Relaxed structures from a DFT study of these cases:
- MoCl5 adsorbed on a full inhibitor layer of acetylacetone (enol) (bound by Hacac → C5H7O2* + ½ H2; 2.7 per nm²) on bare Co(0001)
- the reaction MoCl5 → MoCl4* + Cl* at a full inhibitor layer of acetylacetone (enol) (bound by Hacac → C5H7O2* + ½ H2; 2.7 per nm²) on bare Co(0001)
- the reaction [C5H7O2]* + MoCl5 → Cl* + [C5H7O2]MoCl4* at a full inhibitor layer of acetylacetone (enol) (bound by Hacac → C5H7O2* + ½ H2; 2.7 per nm²) on bare Co(0001)
- the reaction MoCl5 → MoCl5* (between the inhibitors) at a full inhibitor layer of acetylacetone (enol) (bound by Hacac → C5H7O2* + ½ H2; 2.7 per nm²) on bare Co(0001)
- MoCl5 adsorbed on a full inhibitor layer of acetylacetone (enol) (bound by Hacac → C5H7O2* + ½ H2; 2.7 per nm²), less one molecule per cell, on bare Co(0001)
- the reaction MoCl5 → MoCl4* + Cl* at a full inhibitor layer of acetylacetone (enol) (bound by Hacac → C5H7O2* + ½ H2; 2.7 per nm²), less one molecule per cell, on bare Co(0001)

They can include metastable forms and reference structures, such as a clean host or a free molecule. Learned potentials proposed many of the starting structures, and made any amorphous part.

A slab (C20Cl5Co112H28MoO8, net moment 203.1 μB), relaxed in r2SCAN+rVV10 with the first 56 atoms held:
174
Lattice="13.0347 0 0 -6.5174 11.2884 0 0 0 27.5" pbc="T T F"
Co 3.724 0.537 6
Co 10.242 0.537 6
Co -0.466 1.344 6
Co 6.052 1.344 6
Co 1.862 2.15 6
Co 8.38 2.15 6
Co 4.19 2.957 6
Co 10.707 2.957 6
Co 0 3.763 6
Co 6.517 3.763 6
Co 2.328 4.569 6
Co 8.845 4.569 6
Co -1.862 5.375 6
Co 4.655 5.375 6
Co 0.465 6.182 6
Co 6.983 6.182 6
Co -3.724 6.988 6
Co 2.793 6.988 6
Co -1.397 7.794 6
Co 5.121 7.794 6
Co 0.931 8.601 6
Co 7.448 8.601 6
Co -3.259 9.407 6
Co 3.259 9.407 6
Co -0.931 10.213 6
Co 5.586 10.213 6
Co -5.121 11.02 6
Co 1.397 11.02 6
Co 5.121 0.269 8.001
Co 11.638 0.269 8.001
Co 0.931 1.075 8.001
Co 7.448 1.075 8.001
Co 3.259 1.881 8.001
Co 9.776 1.881 8.001
Co -0.931 2.688 8.001
Co 5.586 2.688 8.001
Co 1.397 3.494 8.001
Co 7.914 3.494 8.001
Co 3.724 4.3 8.001
Co 10.242 4.3 8.001
Co -0.465 5.107 8.001
Co 6.052 5.107 8.001
Co 1.862 5.913 8.001
Co 8.38 5.913 8.001
Co -2.328 6.719 8.001
Co 4.19 6.719 8.001
Co 0 7.526 8.001
Co 6.517 7.526 8.001
Co -4.19 8.332 8.001
Co 2.328 8.332 8.001
Co -1.862 9.138 8.001
Co 4.655 9.138 8.001
Co 0.466 9.945 8.001
Co 6.983 9.945 8.001
Co -3.724 10.751 8.001
Co 2.793 10.751 8.001
Co -0.458 1.342 10.022
Co 1.902 2.144 10.043
Co 0.016 3.772 10.01
Co 2.346 4.585 10.049
Co -1.85 5.36 10.048
Co 4.655 5.377 10.036
Co 6.991 6.208 10.04
Co -3.72 6.989 10.012
Co -1.362 7.788 10.036
Co -3.246 9.42 10.01
Co -0.914 10.23 10.039
Co 1.393 11.028 10.039
Co 3.76 0.549 10.116
Co 10.251 0.566 10.052
Co 6.064 1.36 10.086
Co 8.391 2.166 10.107
Co 4.208 2.944 10.111
Co 10.696 2.963 10.071
Co 6.532 3.74 10.088
Co 8.861 4.558 10.1
Co 0.5 6.189 10.111
Co 2.8 6.997 10.075
Co 5.13 7.81 10.09
Co 0.944 8.589 10.097
Co 7.437 8.616 10.055
Co 3.267 9.385 10.076
Co 5.597 10.207 10.097
Co -5.11 11.007 10.053
Co 0.905 1.099 11.911
Co -0.896 2.704 11.924
Co 1.386 3.498 11.905
Co 6.061 5.104 11.904
Co -2.364 6.74 11.9
Co -4.163 8.35 11.914
Co -1.884 9.144 11.895
Co 2.798 10.746 11.906
Co 11.635 0.321 11.99
Co 7.493 1.034 12.02
Co 3.748 4.306 11.997
Co -0.467 5.083 11.994
Co 8.369 5.959 11.971
Co 4.22 6.675 11.997
Co 6.584 7.538 12.045
Co 0.479 9.952 11.987
Co -3.734 10.739 12.001
Co 5.214 0.214 12.074
Co 9.849 1.88 12.085
Co 5.622 2.664 12.134
Co 10.332 4.338 12.089
Co 1.951 5.866 12.087
Co -0.12 7.5 12.127
Co 2.345 8.306 12.101
Co 4.593 9.17 12.123
Co 7.059 9.978 12.089
Co 3.156 1.867 12.154
Co 7.873 3.518 12.151
O 5.065 7.748 13.544
O 0.683 8.67 13.537
O 3.281 0.405 13.644
O 8.433 2.114 13.623
O 4.02 3.014 13.586
O 8.565 4.83 13.577
O 0.046 6.032 13.632
O 5.35 10.435 13.563
C 4.549 0.118 13.993
C 5.516 1.196 14.021
C 1.315 5.806 14.021
C 9.674 2.161 14.123
C 10.399 3.41 14.104
C 9.816 4.71 14.056
C 2.233 6.917 14.052
C 6.305 7.695 14.052
C 1.837 8.3 14.11
C 7.095 8.896 14.084
C 6.578 10.232 14.072
C 5.144 2.585 14.164
H 6.435 5.608 14.383
H 6.445 0.948 14.526
H 1.06 3.737 14.536
H -2.954 6.792 14.488
H -2.314 9.351 14.507
H 0.439 0.989 14.562
H -1.66 3.366 14.577
H 3.169 6.715 14.56
H -4.978 8.787 14.574
H 9.978 0.128 14.742
C 1.53 4.641 14.938
C -2.734 5.816 14.936
C 6.62 6.538 14.918
C -1.796 10.23 14.907
H 1.992 10.212 14.972
C -5.929 11.279 14.988
C 10.074 1.136 15.126
H 2.589 4.446 15.095
H -1.665 5.745 15.114
H -0.747 9.981 15.051
C 2.368 9.208 15.154
H 3.457 9.208 15.201
H -4.873 11.133 15.194
C 5.67 3.361 15.325
H 6.757 3.454 15.295
H 7.649 6.551 15.262
H 11.105 1.274 15.441
H 5.215 4.346 15.364
H 5.964 6.548 15.793
H 1.072 4.866 15.909
H -3.261 5.757 15.896
H -2.243 10.47 15.88
H 6.55 11.199 15.932
H 9.437 1.237 16.012
H 2.026 8.878 16.142
H 5.411 2.837 16.251
Cl 3.884 6.904 17.244
Cl 7.677 8.679 17.401
Cl 4.73 10.062 17.582
Mo 5.675 7.95 18.256
Cl 6.652 5.814 18.558
Cl 5.383 8.352 20.424

A slab (C20Cl5Co112H28MoO8, net moment 203.8 μB), relaxed in r2SCAN+rVV10 with the first 56 atoms held:
174
Lattice="13.0347 0 0 -6.5174 11.2884 0 0 0 27.5" pbc="T T F"
Co 3.724 0.537 6
Co 10.242 0.537 6
Co -0.466 1.344 6
Co 6.052 1.344 6
Co 1.862 2.15 6
Co 8.38 2.15 6
Co 4.19 2.957 6
Co 10.707 2.957 6
Co 0 3.763 6
Co 6.517 3.763 6
Co 2.328 4.569 6
Co 8.845 4.569 6
Co -1.862 5.375 6
Co 4.655 5.375 6
Co 0.465 6.182 6
Co 6.983 6.182 6
Co -3.724 6.988 6
Co 2.793 6.988 6
Co -1.397 7.794 6
Co 5.121 7.794 6
Co 0.931 8.601 6
Co 7.448 8.601 6
Co -3.259 9.407 6
Co 3.259 9.407 6
Co -0.931 10.213 6
Co 5.586 10.213 6
Co -5.121 11.02 6
Co 1.397 11.02 6
Co 5.121 0.269 8.001
Co 11.638 0.269 8.001
Co 0.931 1.075 8.001
Co 7.448 1.075 8.001
Co 3.259 1.881 8.001
Co 9.776 1.881 8.001
Co -0.931 2.688 8.001
Co 5.586 2.688 8.001
Co 1.397 3.494 8.001
Co 7.914 3.494 8.001
Co 3.724 4.3 8.001
Co 10.242 4.3 8.001
Co -0.465 5.107 8.001
Co 6.052 5.107 8.001
Co 1.862 5.913 8.001
Co 8.38 5.913 8.001
Co -2.328 6.719 8.001
Co 4.19 6.719 8.001
Co 0 7.526 8.001
Co 6.517 7.526 8.001
Co -4.19 8.332 8.001
Co 2.328 8.332 8.001
Co -1.862 9.138 8.001
Co 4.655 9.138 8.001
Co 0.466 9.945 8.001
Co 6.983 9.945 8.001
Co -3.724 10.751 8.001
Co 2.793 10.751 8.001
Co 10.265 0.573 10.05
Co -0.452 1.343 10.034
Co 1.879 2.153 10.015
Co 4.214 2.966 10.029
Co 0.019 3.779 10.034
Co 2.331 4.583 10.031
Co 4.661 5.396 10.027
Co -3.714 6.977 10.03
Co -3.229 9.4 10.031
Co 3.282 9.406 10.047
Co -5.125 11.007 10.042
Co 1.387 11.029 10.044
Co 3.767 0.54 10.051
Co 6.059 1.344 10.137
Co 8.397 2.161 10.116
Co 10.708 2.967 10.057
Co 6.543 3.75 10.066
Co 8.863 4.555 10.119
Co -1.852 5.363 10.05
Co 0.469 6.208 10.093
Co 6.999 6.204 10.055
Co 2.799 6.999 10.059
Co -1.365 7.815 10.086
Co 5.141 7.809 10.109
Co 0.927 8.608 10.095
Co 7.444 8.616 10.058
Co -0.929 10.233 10.138
Co 5.595 10.206 10.109
Co 0.966 1.092 11.938
Co 3.233 1.889 11.92
Co -0.87 2.688 11.93
Co 1.425 3.472 11.94
Co 3.719 4.296 11.92
Co 6.024 5.104 11.913
Co -2.315 6.728 11.922
Co -4.155 8.324 11.926
Co -3.737 10.769 11.9
Co 2.817 10.777 11.892
Co 11.679 0.314 12.003
Co 7.484 1.028 12.048
Co 5.525 2.73 12.049
Co -0.437 5.058 12.009
Co 1.918 5.885 11.99
Co 8.38 5.945 12.003
Co 4.159 6.674 12.009
Co 2.335 8.336 11.975
Co 0.52 9.987 12.04
Co 9.868 1.889 12.082
Co 10.349 4.315 12.091
Co 6.581 7.509 12.077
Co -1.917 9.124 12.076
Co 4.574 9.162 12.129
Co 7.069 9.942 12.104
Co 5.053 0.285 12.221
Co 7.832 3.516 12.15
Co -0.028 7.52 12.175
O 0.484 6.059 13.539
O 4.845 7.707 13.543
O 5.467 10.361 13.55
O 8.232 2.07 13.607
O 8.569 4.778 13.596
O 0.897 8.734 13.604
O 5.402 1.617 13.705
O -1.626 10.228 13.747
C 9.822 4.547 14.035
C 6.072 7.5 14.048
C 9.495 1.995 14.063
C 10.301 3.191 14.067
C 6.991 8.6 14.095
C 6.65 10.001 14.075
H 5.902 5.393 14.336
H -1.76 3.065 14.531
H -2.752 6.584 14.489
H 7.917 8.372 14.61
H 3.009 11.202 14.572
H 0.632 0.702 14.662
H 1.943 4.204 14.759
C 0.973 6.078 14.757
C -2.644 5.593 14.942
C 6.239 6.283 14.882
C 1.052 8.544 14.879
C 9.837 0.874 14.985
C 5.111 1.575 14.958
C -1.914 10.43 14.987
C -5.729 10.965 15.007
H -4.658 10.779 15.081
H 10.909 0.829 15.168
H 4.544 3.592 15.233
H -1.592 5.414 15.152
H 7.267 6.146 15.204
H 0.883 10.643 15.215
H -3.232 8.8 15.274
H 0.319 4.156 15.41
C 1.233 4.756 15.388
C 1.196 7.265 15.431
C 4.699 0.398 15.591
H 6.231 3.261 15.578
C 5.219 2.863 15.696
H -1.579 8.466 15.731
H 5.612 6.38 15.772
C -2.356 9.236 15.761
C 1.097 9.731 15.767
H 9.325 1.019 15.944
H -3.196 5.592 15.89
H -6.163 10.837 16.006
H 2.085 9.788 16.235
H 1.633 4.86 16.395
Cl 4.525 9.245 16.41
H 1.496 7.217 16.473
H 4.459 0.459 16.644
H 0.393 9.613 16.594
H 4.982 2.767 16.753
H -2.606 9.466 16.794
Cl 7.358 8.169 17.606
Cl 5.147 5.759 18.293
Mo 5.034 8.034 18.287
Cl 2.698 7.92 18.755
Cl 5.479 9.131 20.189

A slab (C20Cl5Co112H28MoO8, net moment 203.4 μB), relaxed in r2SCAN+rVV10 with the first 56 atoms held:
174
Lattice="13.0347 0 0 -6.5174 11.2884 0 0 0 27.5" pbc="T T F"
Co 3.724 0.537 6
Co 10.242 0.537 6
Co -0.466 1.344 6
Co 6.052 1.344 6
Co 1.862 2.15 6
Co 8.38 2.15 6
Co 4.19 2.957 6
Co 10.707 2.957 6
Co 0 3.763 6
Co 6.517 3.763 6
Co 2.328 4.569 6
Co 8.845 4.569 6
Co -1.862 5.375 6
Co 4.655 5.375 6
Co 0.465 6.182 6
Co 6.983 6.182 6
Co -3.724 6.988 6
Co 2.793 6.988 6
Co -1.397 7.794 6
Co 5.121 7.794 6
Co 0.931 8.601 6
Co 7.448 8.601 6
Co -3.259 9.407 6
Co 3.259 9.407 6
Co -0.931 10.213 6
Co 5.586 10.213 6
Co -5.121 11.02 6
Co 1.397 11.02 6
Co 5.121 0.269 8.001
Co 11.638 0.269 8.001
Co 0.931 1.075 8.001
Co 7.448 1.075 8.001
Co 3.259 1.881 8.001
Co 9.776 1.881 8.001
Co -0.931 2.688 8.001
Co 5.586 2.688 8.001
Co 1.397 3.494 8.001
Co 7.914 3.494 8.001
Co 3.724 4.3 8.001
Co 10.242 4.3 8.001
Co -0.465 5.107 8.001
Co 6.052 5.107 8.001
Co 1.862 5.913 8.001
Co 8.38 5.913 8.001
Co -2.328 6.719 8.001
Co 4.19 6.719 8.001
Co 0 7.526 8.001
Co 6.517 7.526 8.001
Co -4.19 8.332 8.001
Co 2.328 8.332 8.001
Co -1.862 9.138 8.001
Co 4.655 9.138 8.001
Co 0.466 9.945 8.001
Co 6.983 9.945 8.001
Co -3.724 10.751 8.001
Co 2.793 10.751 8.001
Co 1.893 2.149 10.041
Co 0.006 3.767 10.029
Co 2.344 4.591 10.033
Co -1.859 5.367 10.034
Co 4.661 5.369 10.011
Co 6.997 6.199 10.044
Co 2.784 7.012 10.044
Co -1.361 7.791 10.036
Co 5.148 7.81 10.043
Co -3.269 9.394 10.046
Co -5.105 11.026 10.018
Co 1.401 11.023 10.039
Co 3.752 0.547 10.095
Co 10.247 0.57 10.058
Co -0.45 1.35 10.051
Co 6.065 1.348 10.084
Co 8.396 2.174 10.104
Co 4.209 2.942 10.091
Co 10.712 2.957 10.079
Co 6.536 3.743 10.078
Co 8.864 4.569 10.109
Co 0.492 6.191 10.105
Co -3.735 7.009 10.057
Co 0.941 8.595 10.113
Co 7.475 8.606 10.12
Co 3.261 9.386 10.061
Co -0.919 10.234 10.056
Co 5.583 10.229 10.057
Co 1.399 3.515 11.893
Co 6.039 5.141 11.906
Co -2.357 6.736 11.902
Co 4.196 6.707 11.891
Co -1.882 9.128 11.91
Co 2.856 10.735 11.921
Co 11.633 0.285 11.985
Co 7.493 1.026 11.997
Co 0.927 1.071 11.951
Co -0.887 2.713 11.997
Co 3.746 4.335 11.975
Co -0.479 5.099 11.984
Co 8.355 5.961 12.011
Co 4.667 9.131 12.011
Co 0.498 9.961 11.995
Co 6.994 9.978 11.972
Co -3.751 10.692 11.969
Co 5.187 0.231 12.082
Co 3.166 1.88 12.1
Co 9.83 1.894 12.089
Co 5.626 2.681 12.083
Co 7.854 3.561 12.142
Co 10.327 4.338 12.069
Co 1.944 5.876 12.064
Co -0.103 7.522 12.134
Co 6.508 7.497 12.073
Co 2.397 8.31 12.138
Co -4.154 8.329 12.18
O 3.486 0.39 13.502
O 8.286 2.147 13.546
O 3.975 3.087 13.509
O 6.132 8.998 13.478
O 0.019 6.064 13.612
O 0.753 8.671 13.564
O 8.56 4.863 13.659
C 4.698 0.251 14.045
Cl -0.183 1.13 13.967
C 10.326 3.274 14.035
C 9.835 4.627 14.026
C 1.28 5.777 13.986
C 2.24 6.854 14.024
C 6.792 7.975 14.041
C 5.557 1.393 14.094
C 9.494 2.108 14.115
C 5.145 2.763 14.075
C 1.892 8.249 14.125
C 8.248 8.134 14.256
H -1.756 3.159 14.541
H 0.95 3.707 14.476
H -2.446 6.593 14.53
H 3.158 6.598 14.541
H -1.995 9.47 14.546
H 6.497 1.221 14.6
H 8.644 7.172 14.56
H 10.101 0.141 14.733
H 5.547 4.749 14.655
H 5.054 6.908 14.718
C 1.461 4.59 14.872
C -1.563 10.39 14.949
C 5.708 3.743 15.038
H 2.509 4.34 15.011
C -2.558 5.598 14.969
C 6.039 7.205 15.077
H 2.119 10.097 15.114
H -0.494 10.24 15.091
C 9.742 1.077 15.157
H 6.773 3.584 15.199
C 2.46 9.073 15.22
H 3.55 9.058 15.239
H -1.575 5.251 15.272
C -4.497 9.108 15.298
O -4.993 10.258 15.284
H 6.602 6.326 15.381
H 8.807 0.888 15.691
H 10.492 1.408 15.873
H 1.021 4.791 15.856
H -3.193 5.674 15.86
H 5.909 7.867 15.945
H -2.026 10.616 15.915
H 5.177 3.639 15.992
Cl 2.737 1.764 16.163
H -2.887 8.013 16.214
H 2.109 8.688 16.186
Mo 0.756 0.493 16.474
C -3.727 8.646 16.495
Cl 5.38 10.325 16.67
Cl -0.5 2.354 17.14
H -4.408 8.038 17.102
H -3.405 9.481 17.111
Cl -5.006 11.11 18.533

A slab (C20Cl5Co112H28MoO8, net moment 203.5 μB), relaxed in r2SCAN+rVV10 with the first 56 atoms held:
174
Lattice="13.0347 0 0 -6.5174 11.2884 0 0 0 27.5" pbc="T T F"
Co 3.724 0.537 6
Co 10.242 0.537 6
Co -0.466 1.344 6
Co 6.052 1.344 6
Co 1.862 2.15 6
Co 8.38 2.15 6
Co 4.19 2.957 6
Co 10.707 2.957 6
Co 0 3.763 6
Co 6.517 3.763 6
Co 2.328 4.569 6
Co 8.845 4.569 6
Co -1.862 5.375 6
Co 4.655 5.375 6
Co 0.465 6.182 6
Co 6.983 6.182 6
Co -3.724 6.988 6
Co 2.793 6.988 6
Co -1.397 7.794 6
Co 5.121 7.794 6
Co 0.931 8.601 6
Co 7.448 8.601 6
Co -3.259 9.407 6
Co 3.259 9.407 6
Co -0.931 10.213 6
Co 5.586 10.213 6
Co -5.121 11.02 6
Co 1.397 11.02 6
Co 5.121 0.269 8.001
Co 11.638 0.269 8.001
Co 0.931 1.075 8.001
Co 7.448 1.075 8.001
Co 3.259 1.881 8.001
Co 9.776 1.881 8.001
Co -0.931 2.688 8.001
Co 5.586 2.688 8.001
Co 1.397 3.494 8.001
Co 7.914 3.494 8.001
Co 3.724 4.3 8.001
Co 10.242 4.3 8.001
Co -0.465 5.107 8.001
Co 6.052 5.107 8.001
Co 1.862 5.913 8.001
Co 8.38 5.913 8.001
Co -2.328 6.719 8.001
Co 4.19 6.719 8.001
Co 0 7.526 8.001
Co 6.517 7.526 8.001
Co -4.19 8.332 8.001
Co 2.328 8.332 8.001
Co -1.862 9.138 8.001
Co 4.655 9.138 8.001
Co 0.466 9.945 8.001
Co 6.983 9.945 8.001
Co -3.724 10.751 8.001
Co 2.793 10.751 8.001
Co 10.252 0.562 10.049
Co -0.466 1.343 10.01
Co 1.895 2.149 10.034
Co 0.003 3.771 10.01
Co 2.344 4.581 10.043
Co -1.86 5.368 10.047
Co 4.654 5.38 10.034
Co -3.726 6.987 10.037
Co -1.365 7.793 10.048
Co -3.252 9.423 10.035
Co -5.11 11.012 10.038
Co 1.395 11.019 10.035
Co 3.756 0.56 10.111
Co 6.063 1.343 10.065
Co 8.396 2.16 10.108
Co 4.209 2.949 10.107
Co 10.692 2.962 10.057
Co 6.533 3.741 10.062
Co 8.854 4.56 10.092
Co 0.497 6.189 10.108
Co 6.991 6.205 10.052
Co 2.798 6.996 10.075
Co 5.129 7.811 10.09
Co 0.94 8.596 10.091
Co 7.443 8.606 10.071
Co 3.279 9.387 10.081
Co -0.928 10.235 10.063
Co 5.605 10.203 10.112
Co 0.877 1.096 11.89
Co -0.922 2.693 11.926
Co 1.353 3.502 11.889
Co 6.046 5.091 11.902
Co -2.344 6.734 11.933
Co -1.868 9.151 11.944
Co 2.794 10.747 11.902
Co 11.619 0.281 11.999
Co 7.468 1.038 12.001
Co 3.717 4.308 12.006
Co -0.481 5.092 11.998
Co 8.354 5.934 11.985
Co 4.238 6.686 12.002
Co -4.147 8.338 11.964
Co 0.482 9.966 12
Co -3.736 10.766 11.982
Co 5.183 0.25 12.118
Co 3.117 1.899 12.139
Co 9.837 1.852 12.1
Co 5.622 2.68 12.074
Co 7.86 3.523 12.132
Co 10.31 4.333 12.075
Co 1.952 5.859 12.083
Co -0.062 7.511 12.121
Co 6.58 7.533 12.064
Co 2.365 8.302 12.072
Co 7.088 9.986 12.076
Co 4.621 9.19 12.165
O 3.345 0.452 13.631
O 8.231 2.137 13.6
O 3.769 3.138 13.611
O 8.69 4.746 13.614
O 0.016 6.071 13.625
O 5.203 7.796 13.601
O 0.804 8.678 13.553
O 5.097 10.56 13.696
C 10.41 3.078 13.837
Cl -2.701 8.042 13.817
C 5.482 1.482 13.954
C 5.023 2.855 14.011
C 1.269 5.78 14.024
C 4.596 0.349 14.093
C 9.465 1.993 14.085
C 9.919 4.449 14.053
C 2.243 6.833 14.078
C 6.443 7.934 14.094
C 1.957 8.242 14.083
C 7.053 9.238 14.133
C 6.39 10.486 14.055
H -1.668 2.914 14.335
H 0.113 1.304 14.418
H 6.426 1.332 14.462
H 0.898 3.721 14.501
H 3.177 6.57 14.564
H -5.006 9.262 14.604
H 2.704 10.14 14.622
H 6.834 5.913 14.702
C 0.394 0.348 14.87
C 1.399 4.595 14.931
H 5.227 4.773 14.889
H 1.476 0.311 14.973
C 2.63 9.146 15.049
H 6.65 3.72 15.121
C 5.562 3.753 15.076
H 2.44 4.339 15.112
C 6.924 6.923 15.082
H -0.691 10.217 15.143
H -1.511 5.278 15.2
C -1.658 10.713 15.24
H 10.515 0.552 15.286
C 9.622 1.175 15.325
C -2.592 5.167 15.251
H 7.967 7.107 15.334
H 3.632 8.796 15.289
H -2.435 9.96 15.318
H -3.036 6.15 15.362
H 8.745 0.552 15.478
H -0.057 0.295 15.869
H 0.915 4.838 15.885
H 5.164 3.436 16.048
H 6.333 7.018 16.002
H 2.031 9.191 15.967
H 10.197 4.577 16.142
H 4.871 0.012 16.165
H 9.71 1.851 16.183
Cl -0.23 7.46 16.644
Cl -3.531 8.368 17.502
Mo -1.377 8.51 18.299
Cl -0.346 10.506 18.71
Cl -1.072 7.419 20.249

A slab (C20Cl5Co112H28MoO8, net moment 203.4 μB), relaxed in r2SCAN+rVV10 with the first 56 atoms held:
174
Lattice="13.0347 0 0 -6.5174 11.2884 0 0 0 27.5" pbc="T T F"
Co 3.724 0.537 6
Co 10.242 0.537 6
Co -0.466 1.344 6
Co 6.052 1.344 6
Co 1.862 2.15 6
Co 8.38 2.15 6
Co 4.19 2.957 6
Co 10.707 2.957 6
Co 0 3.763 6
Co 6.517 3.763 6
Co 2.328 4.569 6
Co 8.845 4.569 6
Co -1.862 5.375 6
Co 4.655 5.375 6
Co 0.465 6.182 6
Co 6.983 6.182 6
Co -3.724 6.988 6
Co 2.793 6.988 6
Co -1.397 7.794 6
Co 5.121 7.794 6
Co 0.931 8.601 6
Co 7.448 8.601 6
Co -3.259 9.407 6
Co 3.259 9.407 6
Co -0.931 10.213 6
Co 5.586 10.213 6
Co -5.121 11.02 6
Co 1.397 11.02 6
Co 5.121 0.269 8.001
Co 11.638 0.269 8.001
Co 0.931 1.075 8.001
Co 7.448 1.075 8.001
Co 3.259 1.881 8.001
Co 9.776 1.881 8.001
Co -0.931 2.688 8.001
Co 5.586 2.688 8.001
Co 1.397 3.494 8.001
Co 7.914 3.494 8.001
Co 3.724 4.3 8.001
Co 10.242 4.3 8.001
Co -0.465 5.107 8.001
Co 6.052 5.107 8.001
Co 1.862 5.913 8.001
Co 8.38 5.913 8.001
Co -2.328 6.719 8.001
Co 4.19 6.719 8.001
Co 0 7.526 8.001
Co 6.517 7.526 8.001
Co -4.19 8.332 8.001
Co 2.328 8.332 8.001
Co -1.862 9.138 8.001
Co 4.655 9.138 8.001
Co 0.466 9.945 8.001
Co 6.983 9.945 8.001
Co -3.724 10.751 8.001
Co 2.793 10.751 8.001
Co -0.452 1.349 10.049
Co 1.893 2.15 10.039
Co 0.004 3.767 10.029
Co 2.344 4.593 10.034
Co -1.858 5.369 10.031
Co 4.66 5.37 10.01
Co 6.999 6.198 10.046
Co 2.783 7.015 10.044
Co -1.361 7.791 10.036
Co 5.148 7.81 10.044
Co -3.27 9.394 10.045
Co -5.105 11.025 10.018
Co 1.4 11.025 10.037
Co 3.751 0.545 10.094
Co 10.246 0.57 10.057
Co 6.062 1.349 10.084
Co 8.395 2.174 10.099
Co 4.208 2.943 10.091
Co 10.712 2.957 10.075
Co 6.535 3.743 10.079
Co 8.865 4.569 10.112
Co 0.491 6.191 10.103
Co -3.735 7.008 10.056
Co 0.942 8.594 10.115
Co 7.475 8.606 10.118
Co 3.259 9.387 10.061
Co -0.919 10.233 10.056
Co 5.582 10.229 10.058
Co 0.926 1.071 11.947
Co 1.4 3.514 11.892
Co 6.038 5.141 11.906
Co -2.36 6.733 11.9
Co 4.195 6.706 11.891
Co -1.884 9.127 11.91
Co 2.855 10.736 11.92
Co 11.631 0.286 11.983
Co 7.493 1.027 11.994
Co -0.888 2.712 11.998
Co 3.742 4.339 11.975
Co -0.478 5.098 11.985
Co 8.356 5.954 12.018
Co 4.663 9.131 12.014
Co 0.498 9.961 11.994
Co 6.992 9.979 11.97
Co -3.756 10.691 11.969
Co 5.185 0.232 12.079
Co 3.162 1.879 12.1
Co 9.829 1.899 12.081
Co 5.623 2.682 12.085
Co 7.855 3.564 12.146
Co 10.333 4.336 12.064
Co 1.94 5.878 12.065
Co -0.105 7.523 12.133
Co 6.508 7.497 12.069
Co 2.399 8.313 12.146
Co -4.157 8.325 12.18
O 3.487 0.386 13.501
O 8.282 2.146 13.54
O 3.975 3.083 13.506
O 6.131 8.998 13.477
O 0.024 6.066 13.61
O 0.746 8.674 13.564
O 8.538 4.869 13.674
C 4.698 0.247 14.042
Cl -0.179 1.14 13.961
C 10.315 3.282 14.039
C 9.821 4.633 14.02
C 1.285 5.782 13.984
C 2.246 6.862 14.009
C 6.793 7.975 14.037
C 5.559 1.388 14.083
C 9.493 2.109 14.105
C 5.142 2.758 14.078
C 1.886 8.256 14.128
C 8.248 8.134 14.256
H -1.765 3.17 14.541
H 0.956 3.717 14.494
H -2.455 6.601 14.522
H 3.164 6.611 14.53
H 6.499 1.216 14.589
H 8.641 7.172 14.562
H -1.992 9.468 14.55
H 9.976 0.098 14.67
H 5.465 4.736 14.727
H 5.056 6.905 14.707
C 1.468 4.603 14.88
H 2.517 4.354 15.017
C -2.563 5.605 14.959
C -1.564 10.39 14.952
C 9.747 1.06 15.125
C 5.692 3.726 15.061
C 6.043 7.193 15.065
H -0.496 10.243 15.099
H 6.769 3.616 15.176
H 2.047 10.074 15.191
H -1.577 5.257 15.251
C -4.498 9.108 15.299
C 2.424 9.059 15.255
H 3.514 9.081 15.28
O -4.99 10.26 15.289
H 6.606 6.308 15.351
H 8.852 0.952 15.746
H 10.58 1.323 15.773
H 1.033 4.815 15.864
H -3.188 5.677 15.856
H 5.919 7.842 15.944
H -2.032 10.62 15.914
H 5.204 3.554 16.029
Cl 2.727 1.774 16.155
H -2.887 8.011 16.213
H 2.082 8.622 16.201
Mo 0.754 0.489 16.473
C -3.727 8.643 16.495
Cl 5.382 10.309 16.671
Cl -0.512 2.345 17.133
H -4.409 8.033 17.1
H -3.406 9.477 17.113
Cl -5.002 11.112 18.529
